Relaxed surfaces of BCa3V12O32 (P1)

Miller indices refer to the conventional cell with roughly a = 10.2 Å, b = 9.4 Å, c = 8.8 Å, alpha = 55.6°, beta = 110.2°, gamma = 95.9°. A slab's termination, or an adsorbate's site, needn't be the most stable one. Unless it was free, the lattice is the bulk crystal's, which may come from another functional.

A (10-1) slab (2 B, 6 Ca, 64 O and 24 V atoms, net moment 10 μB), relaxed in r2SCAN with the first 46 atoms held:
96
Lattice="9.4748 0 0 4.2781 10.2904 0 0 0 29.806" pbc="T T F"
O 5.313 8.141 11.754
O 1.027 1.432 11.963
V 10.583 9.119 12.189
O 10.399 4.883 12.465
O 10.014 7.571 12.538
O 12.355 9.115 12.565
Ca 4.725 2.18 12.704
O 7.869 2.806 12.736
V 2.676 4.908 12.68
O 3.334 6.465 12.698
O 8 5.993 13.09
V 4.148 8.13 13.217
O 9.764 10.251 13.217
V 1.359 0.953 13.677
O 5.079 9.721 13.931
O 3.057 0.913 14.022
O 2.975 4.214 14.137
O 5.712 3.833 14.153
O 5.48 7.042 14.196
Ca 8.984 4.198 14.321
V 7.197 6.908 14.408
O 7.974 8.452 14.522
O 10.073 2.004 14.777
V 8.703 10.096 14.858
O 12.603 7.902 15.015
O 5.301 1.479 15.371
V 5.991 3.013 15.553
Ca 4.116 5.776 15.6
O 8.267 0.325 15.728
O 10.319 5.544 15.71
O 7.499 5.926 15.653
O 7.704 2.93 15.827
V 11.984 9.061 16.117
O 10.113 9.19 16.207
V 9.06 1.795 16.595
O 5.142 3.939 16.789
O 8.066 9.87 16.907
O 9.967 3.235 17.14
V 10.587 4.897 17.184
O 5.257 7.051 17.262
B 9.317 9.424 17.325
O 0.925 0.563 17.415
O 2.829 4.973 17.421
O 3.158 2.248 17.451
O 12.44 8.724 17.626
V 2.614 0.713 17.793
O 10.546 7.272 7.765
O 10.164 4.66 8.05
O 3.743 0.161 8.454
V 10.93 5.917 8.64
O 4.196 2.982 8.936
Ca 9.034 8.494 9.032
O 5.994 8.142 9.119
O 3.212 5.417 9.159
V 3.331 1.401 9.446
O 1.564 1.57 9.635
V 4.334 4.399 9.907
O 5.606 5.584 10.148
O 10.224 6.381 10.215
O 8.814 1.916 10.33
V 6.142 7.307 10.464
B 10.111 1.625 10.647
O 10.352 9.453 10.606
O 7.876 7.344 10.741
O 6.028 2.968 10.844
O 8.257 4.683 10.817
O 3.854 1.023 10.935
V 7.691 3.07 11.139
O 3.551 3.94 11.432
V 9.109 6.108 11.576
O 7.897 1.491 18.076
V 4.035 3.772 18.338
O 9.85 5.822 18.473
O 9.675 9.222 18.595
V 5.592 6.813 18.835
O 5.346 2.607 19.342
O 7.208 6.408 19.336
Ca 13.215 10.093 19.323
O 2.716 0.457 19.428
V 7.13 2.407 19.374
O 7.888 3.917 19.41
O 4.473 5.566 19.366
O 2.793 3.569 19.828
V 8.747 5.548 19.86
O 4.868 8.074 19.869
V 9.98 8.718 20.291
V 3.419 6.917 20.374
O 11.737 8.413 20.413
O 7.611 1.449 20.621
O 9.218 7.298 20.7
Ca 3.934 1.634 20.917
O 9.836 4.624 21.045
O 9.449 9.945 21.247
V 2.056 4.193 21.255
O 2.889 5.711 21.623
O 2.452 2.991 22.309

A (101) slab (3 B, 9 Ca, 96 O and 36 V atoms, net moment 15 μB), relaxed in r2SCAN with the first 72 atoms held:
144
Lattice="9.4748 0 0 3.6275 14.3768 0 0 0 30.9568" pbc="T T F"
O 2.937 9.647 11.893
V 1.359 3.041 12.02
O 3.057 3.345 12.189
O 5.301 4.807 12.181
O 3.158 7.024 12.265
V 9.06 6.059 12.356
O 9.669 13.907 12.509
O 5.337 8.646 12.68
V 7.088 8.853 12.739
O 5.486 2.237 12.761
O 11.911 11.99 12.934
Ca 8.528 11.884 13.052
O 7.994 7.4 13.216
O 5.257 11.897 13.309
V 6.305 0.855 13.415
O 8.267 4.697 13.384
O 0.801 2.694 13.524
V 4.425 3.694 13.532
O 8.077 1.2 13.562
O 10.399 6.347 13.809
V 2.614 6.753 13.815
O 7.387 9.935 13.937
Ca 3.921 10.099 14.022
O 1.035 0.079 14.153
O 10.124 9.804 14.295
O 3.788 5.501 14.523
V 5.525 13.012 14.47
O 7.241 13.26 14.491
V 9.345 1.426 14.722
O 2.806 8.102 14.703
O 3.696 2.756 14.922
O 5.835 4.595 14.884
O 5.736 0.585 14.979
V 7.705 4.462 14.969
B 5.038 5.718 15.095
O 9.554 12.281 15.204
Ca 9.137 7.833 15.269
O 8.324 3.001 15.619
V 10.403 10.784 15.588
O 5.439 6.863 15.678
O 12.116 11.006 15.769
O 8.162 5.728 15.857
O 4.904 12.336 15.989
V 8.493 13.614 15.969
O 8.531 0.311 16.062
O 1.202 1.916 16.101
O 5.01 9.682 16.224
V 2.919 2.061 16.306
O 3.722 0.493 16.648
V 5.771 8.264 16.775
O 7.47 8.568 16.944
O 9.713 10.03 16.936
O 7.57 12.246 17.02
V 3.998 11.282 17.111
O 10.453 4.753 17.264
O 9.749 13.868 17.435
O 9.898 7.46 17.516
V 11.5 14.076 17.494
O 3.221 2.836 17.689
Ca 9.313 2.729 17.807
O 12.406 12.623 17.971
O 6.041 2.742 18.064
O 3.204 9.919 18.139
V 10.717 6.077 18.169
O 3.015 6.423 18.317
O 5.213 7.917 18.279
V 8.837 8.917 18.287
O 5.337 11.569 18.564
V 7.026 11.976 18.57
O 8.171 0.781 18.692
Ca 4.706 0.945 18.777
O 5.447 5.301 18.908
O 5.196 9.078 7.398
O 8.684 2.913 7.952
O 4.71 11.833 8.101
O 7.275 13.6 8.309
V 5.498 10.152 8.514
O 6.52 1.295 8.608
O 10.018 6.557 8.726
O 7.23 10.368 8.702
V 8.047 1.772 8.979
V 3.88 12.777 9.227
O 9.343 0.335 9.286
O 9.695 9.382 9.289
Ca 8.83 4.654 9.374
O 5.839 4.504 9.544
V 10.461 7.784 9.721
O 2.687 7.98 9.784
V 7.147 13.585 9.889
O 4.83 9.698 10.021
V 8.482 10.43 10.009
O 12.141 12.001 10.124
B 0.917 0.547 10.191
O 5.234 13.7 10.29
Ca 5.454 2.378 10.41
O 7.841 2.624 10.414
O 4.065 0.63 10.503
O 5.154 7.062 10.454
O 7.917 12.137 10.596
O 1.169 1.679 10.82
V 5.985 5.537 10.818
O 7.682 5.835 10.973
V 4.052 8.275 11.039
O 7.629 9.428 11.213
O 9.924 7.319 11.274
O 10.092 4.486 11.448
O 9.891 10.883 11.478
V 11.566 11.118 11.627
O 1.328 0.875 18.945
V 6.375 3.865 19.221
O 8.194 10.669 19.238
O 8.07 4.17 19.297
V 4.321 6.6 19.432
O 7.232 13.345 19.445
V 2.694 9.716 19.748
O 10.286 9.85 19.726
O 10.211 5.848 19.79
O 8.088 7.983 19.795
B 9.367 10.878 19.993
Ca 3.911 13.227 20.01
V 1.631 1.58 20.407
O 3.393 1.971 20.437
O 3.355 8.254 20.415
O 10.027 3.011 20.48
O 3.277 10.943 20.641
O 3.509 5.363 20.701
O 5.884 3.182 20.773
O 5.67 6.961 20.809
O 9.505 11.919 20.802
V 9.434 4.681 20.889
V 7.341 7.259 21.146
O 11.531 13.725 21.247
O 1.256 0.427 21.494
O 8.159 5.696 21.593
O 5.368 0.608 21.689
V 4.671 2.23 21.687
V 10.021 13.39 21.793
O 1.297 4.861 22.202
V 3.031 4.995 22.258
Ca 4.626 8.074 22.371
O 7.088 8.273 22.415
O 3.853 3.423 22.736
O 3.547 6.282 23.186
O 10.113 12.966 23.317

A (-213) slab (4 B, 12 Ca, 128 O and 48 V atoms, net moment 20 μB), relaxed in r2SCAN with the first 89 atoms held:
192
Lattice="11.5281 0 0 1.1441 20.8582 0 0 0 27.0783" pbc="T T F"
O 6.692 2.63 11.311
O 10.285 5.969 11.328
O 7.595 12.441 11.28
O 10.419 11.096 11.394
O 7.5 7.554 11.487
O 9.915 0.645 11.571
O 3.707 4.007 11.653
O 4.308 14.225 11.663
O 10.59 15.881 11.677
V 4.509 5.538 11.802
O 3.852 9.133 11.837
B 9.628 14.881 11.782
O 4.558 19.497 11.753
V 5.014 15.785 11.937
O 1.979 20.165 11.873
V 4.26 0.14 11.968
V 4.654 10.751 11.984
O 1.727 15.101 11.989
Ca 7.572 0.531 12.149
O 3.201 1.437 12.212
V 2.103 3.058 12.215
V 2.401 8.274 12.237
O 1.282 9.84 12.215
O 0.964 4.483 12.34
V 2.644 13.407 12.33
O 3.81 17.034 12.31
V 2.934 18.59 12.258
O 3.402 6.579 12.42
Ca 8.358 10.492 12.441
Ca 8.24 5.511 12.473
V 11.228 0.323 12.624
V 11.717 11.068 12.609
V 11.464 5.837 12.675
O 3.529 11.783 12.699
V 12.13 16.108 12.688
O 1.23 17.722 12.832
O 5.79 5.381 12.911
O 0.83 7.3 12.942
O 0.956 12.629 12.907
O 9.357 14.177 12.897
O 6.034 10.633 13.029
O 5.469 0.069 13.248
O 0.659 1.821 13.223
O 8.839 3.363 13.217
O 6.157 15.767 13.211
O 9.34 19.35 13.217
O 9.389 8.489 13.296
O 10.451 5.605 13.91
O 10.963 10.647 14.005
O 3.028 13.986 14.022
O 11.866 20.458 13.974
O 3.162 19.113 14.088
O 11.771 15.571 14.181
O 2.658 8.662 14.264
O 7.978 12.025 14.346
O 7.435 1.384 14.357
O 2.189 3.04 14.371
O 7.685 6.656 14.446
B 1.226 2.039 14.476
V 8.78 13.555 14.496
O 8.123 17.15 14.531
V 8.141 2.944 14.63
O 5.106 7.324 14.567
O 4.854 2.26 14.682
V 8.531 8.158 14.662
V 8.926 18.768 14.678
Ca 11.843 8.548 14.843
O 7.472 9.454 14.905
V 6.374 11.075 14.909
V 6.672 16.291 14.93
O 5.553 17.857 14.909
V 5.771 0.566 15.023
O 6.937 4.193 15.004
V 6.061 5.749 14.952
O 5.235 12.5 15.034
O 7.673 14.596 15.114
Ca 1.101 18.509 15.134
Ca 0.983 13.528 15.167
V 3.971 8.34 15.318
V 4.46 19.085 15.302
V 3.729 3.267 15.382
V 4.207 13.854 15.368
O 7.8 19.8 15.393
O 4.357 4.881 15.526
O 0.956 1.336 15.591
O 10.061 13.399 15.605
O 5.101 15.317 15.636
O 5.227 20.646 15.6
O 10.305 18.65 15.723
O 1.383 2.768 7.68
O 1.835 18.062 7.742
O 1.775 8.207 7.845
O 2.416 13.344 7.997
O 7.262 18.878 8.563
O 6.221 3.301 8.85
O 11.424 6.57 8.898
O 11.782 11.845 9.032
O 9.094 12.038 9.003
V 0.632 2.789 9.082
V 0.813 8.02 9.089
O 6.191 8.089 9.086
O 11.048 9.337 9.1
V 1.225 13.257 9.11
O 6.706 13.6 9.074
O 11.593 14.629 9.093
O 10.852 4.083 9.165
O 8.87 7.034 9.16
O 9.474 17.158 9.245
V 1.458 18.412 9.242
O 11.234 1.382 9.266
O 11.784 19.784 9.259
O 8.577 1.753 9.414
Ca 4.453 13.299 9.508
V 10.064 5.543 9.6
B 5.504 7.142 9.557
V 10.321 10.822 9.578
V 9.724 0.356 9.724
V 10.678 16.038 9.745
V 8.411 18.645 9.724
V 7.494 3.09 9.901
V 8.061 13.162 9.907
Ca 5.405 18.434 9.891
Ca 4.414 2.537 9.992
O 4.9 6.15 10.045
V 7.899 8.122 9.992
O 12.098 17.094 9.996
O 9.289 20.112 10.125
O 8.351 4.588 10.207
O 8.571 9.661 10.171
O 2.923 18.454 10.162
O 1.908 2.807 10.305
O 5.02 0.39 10.504
O 1.794 7.915 10.53
O 5.009 11.307 10.479
O 2.239 13.05 10.52
O 9.109 14.614 10.534
O 5.612 16.215 10.463
O 7.474 18.316 11.027
O 9.31 2.893 15.928
O 9.675 8.033 15.979
O 4.99 9.867 16.099
O 1.315 11.518 16.078
O 0.622 6.468 16.197
O 1.969 16.585 16.215
O 6.213 6.281 16.704
O 3.483 7.622 16.686
O 3.26 13.724 16.673
O 6.239 1.109 16.797
O 3.8 18.648 16.755
O 6.792 16.512 16.909
O 3.528 2.79 16.956
O 12.204 20.033 16.971
O 11.366 9.449 17.107
V 0.361 0.666 17.18
B 5.595 10.055 17.214
O 11.674 14.737 17.221
Ca 4.138 16.435 17.366
V 0.678 10.983 17.53
O 8.539 12.277 17.532
V 10.101 13.585 17.485
V 10.442 18.879 17.543
V 1.087 16.172 17.596
V 9.573 3.271 17.656
O 8.29 4.665 17.724
V 0.431 5.895 17.711
Ca 3.998 0.7 17.805
O 10.908 4.422 17.815
Ca 4.178 5.659 17.799
V 9.981 8.358 17.784
O 10.842 1.792 17.864
O 11.655 17.641 17.991
O 9.047 17.793 17.983
O 9.579 20.371 18.036
O 1.744 0.477 18.081
V 7.331 6.036 18.058
O 9.066 14.896 18.051
V 8.019 16.388 18.135
V 7.276 0.859 18.193
O 8.327 7.426 18.225
O 6.326 10.382 18.164
O 11.078 12.32 18.172
O 1.929 5.6 18.348
O 8.278 2.232 18.535
O 1.873 10.671 18.538
O 11.029 7.212 18.57
O 9.248 9.768 18.644
V 8.112 11.098 18.667
O 2.292 15.941 18.688
O 6.141 5.782 19.19
O 6.096 0.6 19.29
O 7.225 16.444 19.512
O 8.075 11.731 20.107
